Relaxed structures: I222 Ag2BaSnS4(001) on C2/c Ta2O5(111)

1 cell of Ag2BaSnS4(001) on 1 of Ta2O5(111), with [100] along [1-10]; the film is strained by +4.5% and −2.1% in the plane and −0.9% along its normal. The learned potential PET-MAD placed the film on the substrate, for up to three pairs of terminations. DFT then relaxed up to 6 Å on each side of the interface, with the rest of the substrate held and the rest of the film rigid, and the same atoms of each slab alone.

The interface (12 Ag, 6 Ba, 60 O, 24 S, 6 Sn and 24 Ta atoms), relaxed in r2SCAN+rVV10:
132
Lattice="6.841 0 0 -0.4338 7.3202 0 0 0 57.6" pbc="T T F"
O -0.031 6.255 7.12
O 2.839 6.934 7.262
O -0.086 2.358 7.55
O 1.905 4.12 7.735
O 4.901 4.379 7.894
Ta 0.032 4.457 7.928
Ta 0.146 0.578 8.073
O 3.639 2.031 8.567
Ta 3.546 0.095 8.903
Ta 3.426 3.82 8.912
O 5.511 0.101 9.014
O 1.539 0.635 9.294
O 0.149 4.944 9.644
O 2.741 5.662 9.822
O 1.956 3.201 10.465
O 4.515 3.847 10.607
O 3.564 0.957 11.08
Ta 1.607 1.492 11.341
O 6.51 1.545 11.304
Ta 1.417 5.087 11.314
O 1.004 6.838 11.666
O 4.975 6.304 11.892
Ta 5.091 0.754 12.305
O -0.039 4.292 12.278
Ta 4.903 4.379 12.323
O 2.853 4.939 12.624
O 1.89 2.042 13.041
O 4.461 2.63 13.171
O 3.679 0.176 13.8
O 6.249 0.764 13.93
O 4.853 5.187 14.347
Ta 3.056 2.04 14.641
Ta 2.823 5.728 14.611
O 0.914 5.825 14.624
O 2.722 3.805 15.064
O -0.146 3.226 15.207
O 1.661 1.205 15.647
Ta 6.361 4.99 15.631
Ta 6.593 1.302 15.661
O 4.563 1.843 15.925
O 3.167 6.266 16.342
O 5.737 6.854 16.471
O 4.956 4.4 17.101
O 0.685 4.988 17.23
O 6.564 2.092 17.647
Ta 4.534 2.632 17.912
O 2.625 2.729 17.925
Ta 4.332 6.265 17.941
O 4.432 0.709 18.365
O 1.564 0.13 18.508
Ta 1.23 1.894 18.931
O 2.938 5.43 18.948
Ta 1.029 5.527 18.961
O 5.84 6.068 19.226
O 4.878 3.171 19.642
O 0.607 3.759 19.772
O 6.666 1.304 20.401
O 2.396 1.893 20.531
O 1 6.316 20.948
Ta 5.776 6.854 21.199
O 3.881 6.95 21.246
Ta 6.048 3.167 21.271
O 5.709 4.937 21.663
O 2.837 4.389 21.875
Ta 2.702 2.419 22.244
O 4.635 2.365 22.272
Ta 2.457 6.143 22.263
O 0.725 2.962 22.528
O 6.531 0.087 22.934
O 2.289 0.708 23.075
O 1.043 5.539 23.684
O 3.662 6.235 23.898
O 2.8 3.319 24.296
O 5.706 3.876 24.528
Ta 0.758 0.069 24.577
Ta 0.844 3.809 24.641
O 0.662 1.875 25.049
Ta 4.294 3.324 25.517
O 4.332 1.441 25.584
Ta 3.752 6.774 25.641
O 5.766 6.795 25.69
O 1.822 6.965 25.664
O 1.073 4.311 26.329
O 3.798 4.947 26.432
Ag 1.07 1.584 27.701
S 5.841 3 27.752
S 3.124 0.275 28.118
Ba 1.108 5.077 28.913
Sn 4.615 1.671 29.31
S 6.13 0.224 30.478
S 3.185 3.101 30.61
Ag 1.295 1.558 30.741
S 6.522 3.922 31.722
Ag 4.478 5.349 31.664
S 2.367 6.685 31.743
Ba 4.673 1.628 33.149
Sn 1.036 5.29 33.161
S 2.479 3.879 34.5
S 6.435 6.697 34.503
Ag 4.459 5.286 34.653
Ag 1.258 1.629 35.644
S 3.327 0.218 35.77
S 6.025 3.033 35.767
Sn 4.673 1.63 37.17
Ba 1.036 5.288 37.158
S 6.116 0.219 38.509
S 3.232 3.037 38.512
Ag 1.255 1.626 38.662
Ag 4.461 5.289 39.653
S 6.531 3.878 39.779
S 2.388 6.693 39.776
Ba 4.673 1.628 41.167
Sn 1.036 5.29 41.179
S 2.479 3.879 42.518
S 6.435 6.697 42.521
Ag 4.459 5.286 42.671
Ag 1.258 1.629 43.662
S 3.327 0.218 43.788
S 6.025 3.033 43.785
Sn 4.673 1.63 45.188
Ba 1.036 5.288 45.176
S 6.107 0.224 46.523
S 3.243 3.039 46.523
Ag 1.257 1.628 46.688
Ag 4.464 5.296 47.582
S 6.561 3.885 47.828
S 2.354 6.69 47.821
Ba 4.664 1.634 49.074
Sn 1.037 5.293 49.31
S 2.57 3.869 50.513
Ag 4.464 5.299 50.495
S 6.359 6.731 50.512

The slab of C2/c Ta2O5(111) alone (60 O and 24 Ta atoms), relaxed in r2SCAN+rVV10:
84
Lattice="6.841 0 0 -0.4338 7.3202 0 0 0 33.6" pbc="T T F"
O -0.031 6.255 7.136
O 2.839 6.934 7.278
O -0.086 2.358 7.566
O 1.905 4.12 7.751
O 4.901 4.379 7.91
Ta 0.032 4.457 7.944
Ta 0.146 0.578 8.089
O 3.639 2.031 8.583
Ta 3.546 0.095 8.919
Ta 3.426 3.82 8.928
O 5.511 0.101 9.03
O 1.539 0.635 9.31
O 0.149 4.944 9.66
O 2.741 5.662 9.838
O 1.956 3.201 10.481
O 4.515 3.847 10.623
O 3.564 0.957 11.096
O 6.51 1.545 11.32
Ta 1.417 5.087 11.33
Ta 1.607 1.492 11.357
O 1.004 6.838 11.682
O 4.975 6.304 11.908
Ta 5.091 0.754 12.321
O -0.039 4.292 12.294
Ta 4.903 4.379 12.339
O 2.853 4.939 12.64
O 1.89 2.042 13.057
O 4.461 2.63 13.187
O 3.679 0.176 13.816
O 6.249 0.764 13.945
O 4.853 5.187 14.363
Ta 2.823 5.728 14.627
O 0.914 5.825 14.64
Ta 3.056 2.04 14.657
O 2.722 3.805 15.08
O -0.146 3.226 15.223
Ta 6.361 4.99 15.647
O 1.661 1.205 15.663
Ta 6.593 1.302 15.677
O 4.563 1.843 15.941
O 3.167 6.266 16.358
O 5.737 6.854 16.487
O 4.956 4.4 17.117
O 0.685 4.988 17.246
O 6.564 2.092 17.663
Ta 4.534 2.632 17.927
O 2.625 2.729 17.941
Ta 4.332 6.265 17.957
O 4.432 0.709 18.381
O 1.564 0.13 18.524
Ta 1.23 1.894 18.947
O 2.938 5.43 18.964
Ta 1.029 5.527 18.977
O 5.84 6.068 19.241
O 4.878 3.171 19.658
O 0.607 3.759 19.788
O 6.666 1.304 20.417
O 2.396 1.893 20.547
O 1 6.316 20.964
Ta 6.035 3.175 21.282
Ta 5.785 6.872 21.259
O 3.887 6.968 21.305
O 5.713 4.947 21.688
O 2.851 4.418 21.918
Ta 2.684 2.442 22.249
O 4.622 2.375 22.288
Ta 2.435 6.168 22.277
O 0.72 2.971 22.503
O 6.608 0.073 22.979
O 2.326 0.729 23.12
O 1.113 5.582 23.762
O 3.707 6.309 23.946
O 2.744 3.298 24.279
O 5.601 3.839 24.544
Ta 0.86 0.099 24.671
Ta 0.726 3.823 24.675
O 0.646 1.892 25.016
Ta 4.133 3.365 25.51
Ta 3.82 6.799 25.666
O 5.803 6.852 25.687
O 1.944 7.118 25.845
O 4.371 1.581 26.017
O 0.996 4.302 26.317
O 3.879 5.002 26.472

The strained slab of I222 Ag2BaSnS4(001) alone (12 Ag, 6 Ba, 24 S and 6 Sn atoms), relaxed in r2SCAN+rVV10:
48
Lattice="6.841 0 0 -0.4338 7.3202 0 0 0 35.84" pbc="T T F"
S 3.205 0.239 6.535
S 6.177 3.025 6.534
Ag 1.27 1.633 6.606
Sn 4.695 1.628 7.814
Ba 1.057 5.285 8.054
S 6.103 0.211 9.232
S 3.293 3.039 9.242
Ag 1.286 1.613 9.538
Ag 4.485 5.287 10.379
S 6.559 3.868 10.566
S 2.403 6.697 10.567
Ba 4.7 1.618 11.942
Sn 1.062 5.28 11.955
S 2.506 3.87 13.293
S -0.379 6.687 13.296
Ag 4.486 5.276 13.446
Ag 1.285 1.619 14.437
S 3.354 0.209 14.563
S 6.052 3.023 14.561
Sn 4.7 1.62 15.964
Ba 1.063 5.278 15.951
S 6.143 0.209 17.302
S 3.259 3.027 17.305
Ag 1.282 1.616 17.455
Ag 4.488 5.279 18.446
S 6.558 3.869 18.572
S 2.414 6.683 18.57
Ba 4.7 1.618 19.96
Sn 1.062 5.28 19.973
S 2.506 3.87 21.311
S -0.379 6.687 21.314
Ag 4.486 5.276 21.464
Ag 1.285 1.619 22.455
S 3.354 0.209 22.581
S 6.052 3.023 22.579
Sn 4.7 1.62 23.982
Ba 1.063 5.278 23.969
S 6.134 0.214 25.316
S 3.269 3.03 25.316
Ag 1.284 1.618 25.481
Ag 4.491 5.286 26.375
S 6.588 3.875 26.621
S 2.381 6.681 26.614
Ba 4.691 1.625 27.867
Sn 1.064 5.283 28.103
S 2.597 3.86 29.306
Ag 4.491 5.289 29.288
S 6.385 6.721 29.305
